Relaxed structures from a DFT study of (2,4-dimethylpentadienyl)(ethylcyclopentadienyl)ruthenium adsorbed on hydroxylated anatase TiO2(001), with 4.7 terminal OH per nm²

They can include metastable forms and reference structures, such as a clean host or a free molecule. Learned potentials proposed many of the starting structures, and made any amorphous part.

A slab (C14H32O78RuTi36), relaxed in r2SCAN+rVV10 with the first 63 atoms held:
161
Lattice="11.3252 0 0 0 11.3252 0 0 0 36" pbc="T T F"
H 8.209 0.358 5
H 1.219 0.565 5.51
H 5.074 3.08 5.616
O 7.602 0.597 5.709
H 11.316 2.146 5.725
O 0.296 0.587 5.818
O 3.492 0.589 5.821
H 3.692 1.567 5.768
H 7.426 2.144 5.76
O 11.254 3.138 5.788
O 4.137 3.077 5.883
O 7.269 3.125 5.881
O 0.017 5.879 6.621
O 3.733 5.895 6.627
O 7.56 5.909 6.598
O 11.28 9.149 6.622
O 3.805 9.166 6.598
O 7.571 9.197 6.658
Ti 11.31 4.165 7.205
Ti 3.755 10.856 7.22
Ti 7.536 10.867 7.233
Ti 3.772 4.221 7.28
Ti 7.527 4.213 7.252
Ti 11.322 10.812 7.269
Ti -0.001 7.499 7.414
Ti 3.772 7.538 7.405
Ti 7.549 7.511 7.417
O 9.453 11.131 7.65
O 5.666 11.151 7.643
O 1.909 3.917 7.657
O 9.411 4.004 7.693
O 5.644 4.198 7.778
O 5.663 7.532 7.775
O 9.434 7.519 7.785
O 1.884 7.566 7.78
O 1.871 10.9 7.752
O 3.765 3.738 9.233
O 7.541 3.722 9.218
O 11.323 3.737 9.187
O 7.551 11.246 9.197
O 11.315 11.25 9.237
O 3.781 11.277 9.204
O 3.774 7.502 9.328
O 7.546 7.479 9.333
O 11.324 7.494 9.337
Ti 1.874 3.714 9.639
Ti 9.431 3.734 9.633
Ti 5.655 11.305 9.639
Ti 9.438 11.298 9.65
Ti 5.659 3.75 9.663
Ti 1.887 7.501 9.727
Ti 5.658 7.518 9.728
Ti 9.437 7.51 9.728
Ti 1.89 11.271 9.658
O 1.877 1.839 10.058
O 5.665 1.846 10.059
O 9.434 1.844 10.06
O 1.883 5.615 10.093
O 5.657 5.631 10.125
O 9.435 5.617 10.103
O 1.894 9.389 10.119
O 5.66 9.404 10.093
O 9.427 9.398 10.096
O 5.648 11.287 11.604
O 9.444 11.295 11.637
O 1.876 3.723 11.674
O 5.666 3.724 11.693
O 9.427 3.727 11.679
O 1.882 7.511 11.673
O 5.66 7.517 11.7
O 9.429 7.509 11.687
O 1.882 11.292 11.653
Ti 1.883 9.412 12.04
Ti 5.655 9.41 12.029
Ti 9.432 9.415 12.028
Ti 5.657 1.83 12.077
Ti 1.885 1.857 12.107
Ti 9.436 1.866 12.096
Ti 1.876 5.609 12.099
Ti 5.665 5.588 12.126
Ti 9.432 5.602 12.127
O 3.769 9.415 12.434
O 7.545 9.416 12.42
O 11.321 9.39 12.429
O 3.771 1.847 12.528
O 7.552 1.818 12.505
O 11.317 1.833 12.546
O 3.774 5.623 12.534
O 11.32 5.6 12.545
O 7.538 5.618 12.579
O 5.673 1.421 13.974
O 1.89 6.019 14.001
O 1.88 9.418 13.996
O 9.432 9.41 13.977
O 5.66 9.466 13.978
O 1.894 1.65 14.072
O 9.409 1.678 14.083
O 5.628 5.773 14.121
O 9.449 5.876 14.07
Ti 7.543 9.396 14.34
Ti 11.317 9.404 14.347
Ti 3.772 9.427 14.354
Ti 0 1.427 14.52
Ti 3.792 1.405 14.501
Ti 7.543 1.375 14.47
Ti 0.005 6.094 14.519
Ti 3.768 6.096 14.486
Ti 7.553 6.048 14.561
O 3.807 7.774 15.122
O 7.513 7.764 15.121
O 7.595 11.041 15.144
O 11.302 11.075 15.123
O 11.307 7.794 15.166
O 3.745 11.05 15.167
O 4.06 2.501 15.878
O 7.202 2.501 15.89
H 3.849 3.48 15.946
O 0.207 5.027 15.917
O 3.418 4.976 15.919
O 11.306 2.484 15.984
H 0.074 4.034 15.998
H 7.558 4.058 16.042
O 7.624 5.05 16.008
H 6.262 2.502 16.149
H 2.481 4.978 16.181
H 9.541 0.582 16.917
H 0.086 2.117 16.92
H 8.607 9.333 17.175
H 2.298 1.408 17.321
H 1.701 11.029 17.262
H 9.358 7.787 17.577
H 11.083 9.557 17.603
C 1.82 0.603 17.862
H 1.878 3.101 17.891
C 9.642 0.661 17.988
C 9.111 8.775 17.967
H 8.996 2.756 18.408
C 10.362 9.524 18.426
H 0.542 4.082 18.625
C 1.139 3.175 18.68
C 9.323 1.798 18.785
H 8.398 8.659 18.786
C 10.046 10.919 18.86
Ru 0.137 1.27 19.061
H 1.903 9.567 19.085
C 2.097 0.372 19.241
H 10.846 8.985 19.245
H 3.449 10.114 19.714
C 2.372 10.305 19.737
C 1.441 2.716 19.995
C 9.963 0.096 20.197
C 1.986 1.415 20.21
C 9.518 1.451 20.151
H 2.02 10.149 20.759
H 9.365 2.101 20.998
H 0.204 4.161 20.985
H 10.197 10.86 21.09
H 2.098 1.111 21.247
C 1.077 3.542 21.198
H 1.9 4.218 21.45
H 0.863 2.925 22.073

A slab (C14H32O78RuTi36), relaxed in r2SCAN+rVV10 with the first 63 atoms held:
161
Lattice="11.3252 0 0 0 11.3252 0 0 0 36" pbc="T T F"
H 8.209 0.358 5
H 1.219 0.565 5.51
H 5.074 3.08 5.616
O 7.602 0.597 5.709
H 11.316 2.146 5.725
O 0.296 0.587 5.818
O 3.492 0.589 5.821
H 3.692 1.567 5.768
H 7.426 2.144 5.76
O 11.254 3.138 5.788
O 4.137 3.077 5.883
O 7.269 3.125 5.881
O 0.017 5.879 6.621
O 3.733 5.895 6.627
O 7.56 5.909 6.598
O 11.28 9.149 6.622
O 3.805 9.166 6.598
O 7.571 9.197 6.658
Ti 11.31 4.165 7.205
Ti 3.755 10.856 7.22
Ti 7.536 10.867 7.233
Ti 3.772 4.221 7.28
Ti 7.527 4.213 7.252
Ti 11.322 10.812 7.269
Ti -0.001 7.499 7.414
Ti 3.772 7.538 7.405
Ti 7.549 7.511 7.417
O 9.453 11.131 7.65
O 5.666 11.151 7.643
O 1.909 3.917 7.657
O 9.411 4.004 7.693
O 5.644 4.198 7.778
O 5.663 7.532 7.775
O 9.434 7.519 7.785
O 1.884 7.566 7.78
O 1.871 10.9 7.752
O 3.765 3.738 9.233
O 7.541 3.722 9.218
O 11.323 3.737 9.187
O 7.551 11.246 9.197
O 11.315 11.25 9.237
O 3.781 11.277 9.204
O 3.774 7.502 9.328
O 7.546 7.479 9.333
O 11.324 7.494 9.337
Ti 1.874 3.714 9.639
Ti 9.431 3.734 9.633
Ti 5.655 11.305 9.639
Ti 9.438 11.298 9.65
Ti 5.659 3.75 9.663
Ti 1.887 7.501 9.727
Ti 5.658 7.518 9.728
Ti 9.437 7.51 9.728
Ti 1.89 11.271 9.658
O 1.877 1.839 10.058
O 5.665 1.846 10.059
O 9.434 1.844 10.06
O 1.883 5.615 10.093
O 5.657 5.631 10.125
O 9.435 5.617 10.103
O 1.894 9.389 10.119
O 5.66 9.404 10.093
O 9.427 9.398 10.096
O 5.648 11.285 11.604
O 9.444 11.296 11.637
O 1.877 3.724 11.673
O 5.67 3.725 11.694
O 9.42 3.727 11.678
O 1.884 7.511 11.671
O 5.659 7.517 11.699
O 9.43 7.508 11.688
O 1.881 11.292 11.654
Ti 1.884 9.412 12.039
Ti 5.657 9.409 12.029
Ti 9.431 9.415 12.029
Ti 5.656 1.83 12.076
Ti 1.884 1.858 12.107
Ti 9.433 1.867 12.095
Ti 1.876 5.609 12.098
Ti 5.667 5.59 12.128
Ti 9.43 5.601 12.129
O 3.77 9.414 12.435
O 7.545 9.414 12.422
O 11.322 9.388 12.428
O 3.77 1.85 12.523
O 7.55 1.814 12.507
O 11.313 1.838 12.542
O 3.776 5.62 12.536
O 11.319 5.594 12.544
O 7.538 5.625 12.583
O 5.668 1.415 13.97
O 1.89 6.027 13.995
O 1.881 9.406 13.995
O 9.434 9.421 13.977
O 5.66 9.457 13.98
O 1.894 1.656 14.067
O 9.406 1.691 14.086
O 5.629 5.784 14.125
O 9.45 5.857 14.075
Ti 7.545 9.4 14.345
Ti 11.32 9.4 14.344
Ti 3.774 9.421 14.354
Ti 3.792 1.402 14.496
Ti 7.54 1.38 14.472
Ti 11.318 1.435 14.516
Ti 0.006 6.082 14.519
Ti 3.768 6.094 14.487
Ti 7.555 6.055 14.569
O 3.802 7.772 15.13
O 7.533 7.773 15.136
O 7.586 11.045 15.143
O 11.312 11.083 15.1
O 11.296 7.782 15.15
O 3.732 11.047 15.164
O 4.051 2.486 15.884
O 7.171 2.519 15.873
H 3.83 3.462 15.948
O 0.243 5.023 15.924
O 3.396 4.963 15.906
O 0.017 2.479 15.993
H 0.113 4.03 16.013
O 7.615 5.059 16.015
H 6.228 2.518 16.122
H 7.538 4.068 16.052
H 2.448 4.955 16.132
H 1.903 0.655 16.826
H 11.291 2.082 16.919
H 1.621 9.213 17.075
H 9.553 11.157 17.167
H 11.257 9.583 17.327
H 9.116 1.572 17.384
C 9.534 0.685 17.841
C 1.764 0.549 17.889
C 0.878 9.425 17.854
H 9.719 3.184 18.055
H 0.473 7.331 18.177
C 1.282 10.693 18.547
H 2.556 2.476 18.697
C 10.476 3.108 18.826
H 11.158 3.955 18.828
C 0.753 8.209 18.762
C 2.146 1.495 18.887
H 9.305 9.572 18.893
Ru 11.3 1.098 19.034
C 9.271 0.368 19.206
H 1.698 7.998 19.265
H 11.314 8.359 19.527
H 7.802 10.184 19.563
C 8.89 10.293 19.599
C 1.365 10.936 19.952
C 10.159 2.578 20.111
C 1.9 0.916 20.16
C 9.499 1.319 20.246
H 9.226 10.038 20.605
H 1.079 10.242 20.729
H 2.077 1.385 21.116
H 0.223 3.819 21.172
H 9.384 0.948 21.261
C 10.624 3.272 21.362
H 9.873 4.002 21.682
H 10.792 2.574 22.184

A slab (C14H32O78RuTi36), relaxed in r2SCAN+rVV10 with the first 63 atoms held:
161
Lattice="11.3252 0 0 0 11.3252 0 0 0 36" pbc="T T F"
H 8.209 0.358 5
H 1.219 0.565 5.51
H 5.074 3.08 5.616
O 7.602 0.597 5.709
H 11.316 2.146 5.725
O 0.296 0.587 5.818
O 3.492 0.589 5.821
H 3.692 1.567 5.768
H 7.426 2.144 5.76
O 11.254 3.138 5.788
O 4.137 3.077 5.883
O 7.269 3.125 5.881
O 0.017 5.879 6.621
O 3.733 5.895 6.627
O 7.56 5.909 6.598
O 11.28 9.149 6.622
O 3.805 9.166 6.598
O 7.571 9.197 6.658
Ti 11.31 4.165 7.205
Ti 3.755 10.856 7.22
Ti 7.536 10.867 7.233
Ti 3.772 4.221 7.28
Ti 7.527 4.213 7.252
Ti 11.322 10.812 7.269
Ti -0.001 7.499 7.414
Ti 3.772 7.538 7.405
Ti 7.549 7.511 7.417
O 9.453 11.131 7.65
O 5.666 11.151 7.643
O 1.909 3.917 7.657
O 9.411 4.004 7.693
O 5.644 4.198 7.778
O 5.663 7.532 7.775
O 9.434 7.519 7.785
O 1.884 7.566 7.78
O 1.871 10.9 7.752
O 3.765 3.738 9.233
O 7.541 3.722 9.218
O 11.323 3.737 9.187
O 7.551 11.246 9.197
O 11.315 11.25 9.237
O 3.781 11.277 9.204
O 3.774 7.502 9.328
O 7.546 7.479 9.333
O 11.324 7.494 9.337
Ti 1.874 3.714 9.639
Ti 9.431 3.734 9.633
Ti 5.655 11.305 9.639
Ti 9.438 11.298 9.65
Ti 5.659 3.75 9.663
Ti 1.887 7.501 9.727
Ti 5.658 7.518 9.728
Ti 9.437 7.51 9.728
Ti 1.89 11.271 9.658
O 1.877 1.839 10.058
O 5.665 1.846 10.059
O 9.434 1.844 10.06
O 1.883 5.615 10.093
O 5.657 5.631 10.125
O 9.435 5.617 10.103
O 1.894 9.389 10.119
O 5.66 9.404 10.093
O 9.427 9.398 10.096
O 5.661 11.296 11.628
O 9.419 11.285 11.625
O 1.881 3.721 11.672
O 5.656 3.726 11.692
O 9.433 3.723 11.682
O 1.881 7.512 11.669
O 5.648 7.518 11.693
O 9.444 7.504 11.689
O 1.895 11.293 11.655
Ti 1.885 9.414 12.039
Ti 5.654 9.417 12.029
Ti 9.434 9.407 12.027
Ti 5.659 1.847 12.108
Ti 9.425 1.848 12.086
Ti 1.892 1.859 12.104
Ti 1.882 5.612 12.093
Ti 5.654 5.598 12.119
Ti 9.441 5.59 12.125
O 3.77 9.414 12.433
O 7.545 9.378 12.418
O 11.321 9.401 12.43
O -0.001 1.801 12.515
O 7.546 1.834 12.521
O 0 5.593 12.546
O 3.769 5.613 12.527
O 3.768 1.827 12.559
O 7.541 5.621 12.569
O 9.434 1.565 14.02
O 1.895 6.054 13.988
O 1.882 9.41 13.993
O 9.431 9.424 13.976
O 5.661 9.45 13.977
O 5.681 1.608 14.056
O 1.86 1.71 14.095
O 5.621 5.832 14.094
O 9.454 5.835 14.081
Ti 7.545 9.372 14.333
Ti 11.319 9.401 14.349
Ti 3.772 9.438 14.354
Ti 0.003 1.404 14.478
Ti 7.555 1.383 14.508
Ti 7.547 6.041 14.53
Ti 0.014 6.088 14.515
Ti 3.764 6.12 14.485
Ti 3.782 1.443 14.551
O 3.804 7.794 15.135
O 7.538 7.754 15.133
O 7.557 11.039 15.115
O 11.324 11.063 15.12
O 11.294 7.781 15.156
O 3.755 11.069 15.155
O 11.07 2.521 15.937
O 0.295 5.025 15.916
O 3.422 5.01 15.916
O 7.528 4.967 15.919
O 7.696 2.416 16.005
O 3.85 2.469 15.98
H 3.777 3.461 16.031
H 0.115 4.042 15.974
H 7.57 3.967 15.971
H 2.478 5.009 16.162
H 10.168 2.492 16.293
H 7.523 2.11 16.945
H 6.664 0.057 17.225
H 8.53 0.085 17.341
H 9.286 4.132 17.424
H 5.187 0.984 17.717
C 6.134 0.549 18.027
H 6.533 4.241 17.987
H 9.925 0.973 18.08
H 10.464 6.204 18.083
C 8.927 0.563 18.227
H 8.719 6.362 18.318
C 9.452 4.332 18.483
C 9.615 5.843 18.664
H 10.371 3.816 18.777
C 6.922 3.85 18.916
C 6.16 0.003 19.343
Ru 7.436 1.737 19.312
C 8.302 3.808 19.282
C 8.705 0.004 19.521
H 9.773 6.099 19.714
H 4.178 0.65 19.834
H 5.072 3.284 20.046
C 6.148 3.356 20.014
H 4.434 10.243 19.987
C 7.394 10.988 19.977
C 4.897 11.22 20.152
H 10.595 0.645 20.305
H 10.327 10.233 20.384
C 9.841 11.207 20.5
C 8.377 3.284 20.608
H 7.323 10.672 21.014
C 7.052 3.008 21.063
H 5.08 0.008 21.222
H 9.29 3.132 21.165
H 9.507 11.299 21.535
H 6.781 2.615 22.031

The free adsorbate (C14H20Ru), relaxed in r2SCAN+rVV10:
35
C14H20Ru
Ru 0.035 0.682 -0.142
C -1.565 -0.435 0.899
C -1.384 -0.971 -0.417
C -1.086 -2.392 -0.768
C -2.361 -3.19 -1.052
C -1.699 0.081 -1.346
C -2.059 1.238 -0.605
C -1.979 0.925 0.783
H -1.433 -0.983 1.821
H -0.433 -2.422 -1.645
H -0.534 -2.858 0.052
H -2.915 -2.751 -1.883
H -3.018 -3.193 -0.18
H -2.128 -4.225 -1.307
H -1.671 0.001 -2.423
H -2.32 2.198 -1.023
H -2.193 1.6 1.598
C 0.986 2.605 -0.452
C 1.325 2.102 0.841
C 0.966 2.87 2.084
C 1.884 0.798 1
C 1.998 -0.198 -0.017
C 2.291 -1.609 0.416
C 1.706 0.101 -1.382
H 0.36 3.494 -0.445
H 1.693 2.59 -1.268
H 0.091 3.496 1.905
H 1.788 3.536 2.366
H 0.757 2.212 2.929
H 2.019 0.456 2.023
H 1.934 -1.813 1.427
H 3.37 -1.791 0.392
H 1.83 -2.322 -0.269
H 2.161 0.939 -1.891
H 1.587 -0.771 -2.022
